Relaxed crystal structures

Y2TeO6 (P42/mnm), relaxed in r2SCAN:
{"group": "P4_2/mnm", "cell": {"a": 4.947, "c": 10.021}, "sites": [["Y", "4e", 0, 0, 0.3345], ["Te", "2a", 0, 0, 0], ["O", "4f", 0.2764, 0.2764, 0], ["O", "8j", 0.3173, 0.3173, 0.3552]]}

Ca2OsO6 (P42/mnm), relaxed in r2SCAN:
{"group": "P4_2/mnm", "cell": {"a": 5, "c": 9.883}, "sites": [["Ca", "4e", 0, 0, 0.3319], ["Os", "2a", 0, 0, 0], ["O", "4f", 0.2605, 0.2605, 0], ["O", "8j", 0.3194, 0.3194, 0.3649]]}

Ca2RuO6 (P42/mnm), relaxed in r2SCAN:
{"group": "P4_2/mnm", "cell": {"a": 4.995, "c": 9.865}, "sites": [["Ca", "4e", 0, 0, 0.3307], ["Ru", "2a", 0, 0, 0], ["O", "4f", 0.2618, 0.2618, 0], ["O", "8j", 0.3186, 0.3186, 0.3648]]}

Y2OsO6 (P42/mnm), relaxed in r2SCAN:
{"group": "P4_2/mnm", "cell": {"a": 4.94, "c": 9.939}, "sites": [["Y", "4e", 0, 0, 0.3304], ["Os", "2a", 0, 0, 0], ["O", "4f", 0.2718, 0.2718, 0], ["O", "8j", 0.3142, 0.3142, 0.3555]]}

Y2WO6 (P42/mnm), relaxed in r2SCAN:
{"group": "P4_2/mnm", "cell": {"a": 4.957, "c": 9.911}, "sites": [["Y", "4e", 0, 0, 0.3325], ["W", "2a", 0, 0, 0], ["O", "4f", 0.2748, 0.2748, 0], ["O", "8j", 0.3161, 0.3161, 0.3554]]}

Sr2OsO6 (P42/mnm), relaxed in r2SCAN:
{"group": "P4_2/mnm", "cell": {"a": 5.212, "c": 10.401}, "sites": [["Sr", "4e", 0, 0, 0.332], ["Os", "2a", 0, 0, 0], ["O", "4f", 0.2491, 0.2491, 0], ["O", "8j", 0.3257, 0.3257, 0.3715]]}

Y2IrO6 (P42/mnm), relaxed in r2SCAN:
{"group": "P4_2/mnm", "cell": {"a": 4.944, "c": 9.927}, "sites": [["Y", "4e", 0, 0, 0.3318], ["Ir", "2a", 0, 0, 0], ["O", "4f", 0.2755, 0.2755, 0], ["O", "8j", 0.3155, 0.3155, 0.3552]]}

Lu2IrO6 (P42/mnm), relaxed in r2SCAN:
{"group": "P4_2/mnm", "cell": {"a": 4.878, "c": 9.723}, "sites": [["Lu", "4e", 0, 0, 0.3325], ["Ir", "2a", 0, 0, 0], ["O", "4f", 0.28, 0.28, 0], ["O", "8j", 0.3132, 0.3132, 0.3523]]}

Y2TeO6 (P42/mnm), relaxed in HSE06:
{"group": "P4_2/mnm", "cell": {"a": 4.939, "c": 9.984}, "sites": [["Y", "4e", 0, 0, 0.3345], ["Te", "2a", 0, 0, 0], ["O", "4f", 0.2758, 0.2758, 0], ["O", "8j", 0.3178, 0.3178, 0.3554]]}

Y2TeO6 (P212121), relaxed in r2SCAN:
{"group": "P2_12_12_1", "cell": {"a": 5.264, "b": 9.073, "c": 9.944}, "sites": [["Y", "4a", 0.02, 0.1037, 0.4619], ["Y", "4a", 0.0381, 0.2173, 0.8649], ["Te", "4a", 0.0386, 0.4949, 0.352], ["O", "4a", 0.0858, 0.8452, 0.0289], ["O", "4a", 0.1676, 0.9482, 0.2985], ["O", "4a", 0.1824, 0.6402, 0.8214], ["O", "4a", 0.1874, 0.6402, 0.2386], ["O", "4a", 0.2321, 0.1139, 0.0701], ["O", "4a", 0.2428, 0.5853, 0.4944]]}
